Relaxed structures from a DFT study of these cases:
- Mo(CO)6 adsorbed on a full inhibitor layer of ethanol (bound by EtOH + OH* → C2H5O* + H2O; 5.4 per nm²), less one molecule per cell, on amorphous Al2O3 with 7.2 OH per nm²
- the reaction [C2H5O]* + Mo(CO)6 → [C2H5O]Mo(CO)5* + CO at a full inhibitor layer of ethanol (bound by EtOH + OH* → C2H5O* + H2O; 5.4 per nm²), less one molecule per cell, on amorphous Al2O3 with 7.2 OH per nm²
- the reaction Mo(CO)6 → Mo(CO)5* + CO at a full inhibitor layer of ethanol (bound by EtOH + OH* → C2H5O* + H2O; 5.4 per nm²), less one molecule per cell, on amorphous Al2O3 with 7.2 OH per nm²
- the reaction Mo(CO)6 → Mo(CO)5* + CO at a full inhibitor layer of ethanol (bound by EtOH + OH* → C2H5O* + H2O; 5.4 per nm²) on amorphous Al2O3 with 7.2 OH per nm²
- the reaction [C2H5O]* + Mo(CO)6 → [C2H5O]Mo(CO)5* + CO at a full inhibitor layer of ethanol (bound by EtOH + OH* → C2H5O* + H2O; 5.4 per nm²) on amorphous Al2O3 with 7.2 OH per nm²
- Mo(CO)6 adsorbed on a full inhibitor layer of ethanol (bound by EtOH + OH* → C2H5O* + H2O; 5.4 per nm²) on amorphous Al2O3 with 7.2 OH per nm²

They can include metastable forms and reference structures, such as a clean host or a free molecule. Learned potentials proposed many of the starting structures, and made any amorphous part.

A slab (Al36C15H34MoO66), relaxed in r2SCAN+rVV10 with the first 52 atoms held:
152
Lattice="10.3634 0 0 -0.0736 10.699 0 0 0 32.5" pbc="T T F"
H 0.559 4.656 6
H 9.607 0.713 6.199
H 5.632 10.403 6.731
O 0.467 5.129 6.829
O 9.748 10.666 6.761
H 9.216 6.821 7.071
O 5.081 10.394 7.52
H 5.85 3.325 7.611
H 1.074 0.032 7.696
O 8.667 6.339 7.703
O 9.895 2.857 7.856
O 7.309 9.059 7.923
O 7.394 1.112 8.008
O 5.21 2.731 8.013
O 2.407 3.369 8.13
Al 9.449 4.684 8.081
Al 1.776 5.05 8.104
O 2.843 6.349 8.106
Al 8.641 10.293 8.097
O 1.708 0.529 8.281
Al 1.059 2.227 8.485
Al 5.694 1.061 8.626
O 7.882 4.029 8.639
O 9.609 8.793 8.656
Al 8.473 2.212 8.85
Al 5.698 9.097 8.78
Al 8.071 7.672 8.858
O 3.776 9.044 9.201
Al 3.864 3.176 9.336
O 0.419 4.942 9.326
O 9.387 0.712 9.424
Al 3.141 7.388 9.432
O 4.031 1.361 9.509
O 6.329 7.542 9.528
Al 2.936 10.63 9.5
O 5.972 10.427 9.972
Al 6.879 4.149 10.114
O 0.801 2.328 10.245
O 5.134 4.168 10.174
Al 10.305 8.272 10.16
O 1.593 7.613 10.329
O 9.011 7.104 10.36
O 7.605 2.534 10.503
O 2.728 4.054 10.619
Al 0.226 0.58 10.739
O 4.096 6.629 10.674
Al 0.954 4.024 10.781
O 1.936 10.629 10.955
O 7.274 5.504 11.122
Al 5.875 6.843 11.183
O 9.971 9.604 11.252
Al 4.009 4.947 11.604
Al 5.876 10.122 11.637
Al 8.898 5.916 11.708
O 10.075 4.544 11.965
Al 8.011 1.818 12.091
Al 1.996 7.275 12.079
O 9.722 1.29 12.232
O 6.36 8.457 12.202
O 4.372 10.56 12.482
O 6.862 0.566 12.572
O 2.474 5.638 12.572
O 5.238 5.963 12.613
O 4.511 3.571 12.728
O 0.288 7.435 12.682
Al 2.541 10.413 12.693
Al 10.101 9.145 12.906
O 2.742 8.546 13.049
O 7.619 3.126 13.176
O 2.282 1.474 13.319
O 8.64 5.913 13.519
O 0.893 10.244 13.538
Al 3.518 2.567 13.746
Al 0.36 1.22 13.771
Al 6.012 3.368 13.761
Al 9.7 4.316 13.86
Al 7.071 8.539 13.885
Al 5.351 0.257 14.01
O 8.82 8.625 13.96
Al 2.267 5.422 14.308
Al 5.142 6.175 14.31
O 0.127 2.846 14.418
O 5.064 1.934 14.46
Al 9.971 7.042 14.455
O 0.569 5.497 14.572
O 3.507 6.61 14.832
O 6.501 7.164 14.8
O 6.593 10.026 14.778
O 2.926 3.854 14.868
O 6.039 4.74 14.901
Al 2.833 8.365 14.92
O 3.835 10.049 14.881
O 9.474 0.766 15.103
Al 7.658 5.642 15.094
O 0.999 8.039 15.19
O 8.622 4.152 15.4
Al 9.246 2.493 15.819
H 3.755 10.25 15.829
Al 7.987 10.648 15.757
O 8.867 6.77 15.926
H 0.922 8.134 16.154
H 3.248 2.436 16.311
C 2.792 3.424 16.266
H 8.566 7.624 16.315
O 7.628 1.596 16.401
H 1.729 3.331 16.489
O 2.96 8.476 16.685
H 5.61 1.656 16.798
H 6.444 3.2 16.838
H 4.557 4.467 16.915
O 8.174 9.32 16.864
H 0.361 5.28 17.019
C 6.52 2.151 17.134
H 4.516 7.183 17.109
C 3.508 4.368 17.196
H 3.051 5.36 17.203
O 10.06 2.648 17.438
H 4.866 8.886 17.371
C 4.069 8.129 17.463
O 3.649 0.571 17.701
H 8.66 4.153 17.797
C 2.584 0.87 18.046
H 6.819 7.235 17.965
O 0.33 8.856 18.011
C 0.248 4.974 18.059
H 6.584 9.695 18.146
C 9.636 3.825 18.17
H 3.458 3.974 18.213
C 7.585 9.243 18.153
C 0.332 9.99 18.2
H 1.219 4.711 18.474
C 6.653 2.031 18.632
H 10.233 5.832 18.619
H 8.46 7.335 18.636
C 7.478 7.808 18.623
Mo 0.807 1.159 18.926
C 3.676 7.976 18.918
H 8.188 9.816 18.869
H 6.694 0.991 18.953
H 7.538 2.544 19.001
H 2.885 7.229 19.018
H 5.778 2.487 19.101
H 9.503 3.545 19.219
H 3.297 8.918 19.315
H 4.527 7.665 19.527
H 7.064 7.774 19.633
C 1.613 2.721 19.973
C 9.524 1.109 20.182
C 1.608 0.118 20.363
O 2.177 3.445 20.66
O 8.75 0.958 21.01
O 1.997 10.221 21.236
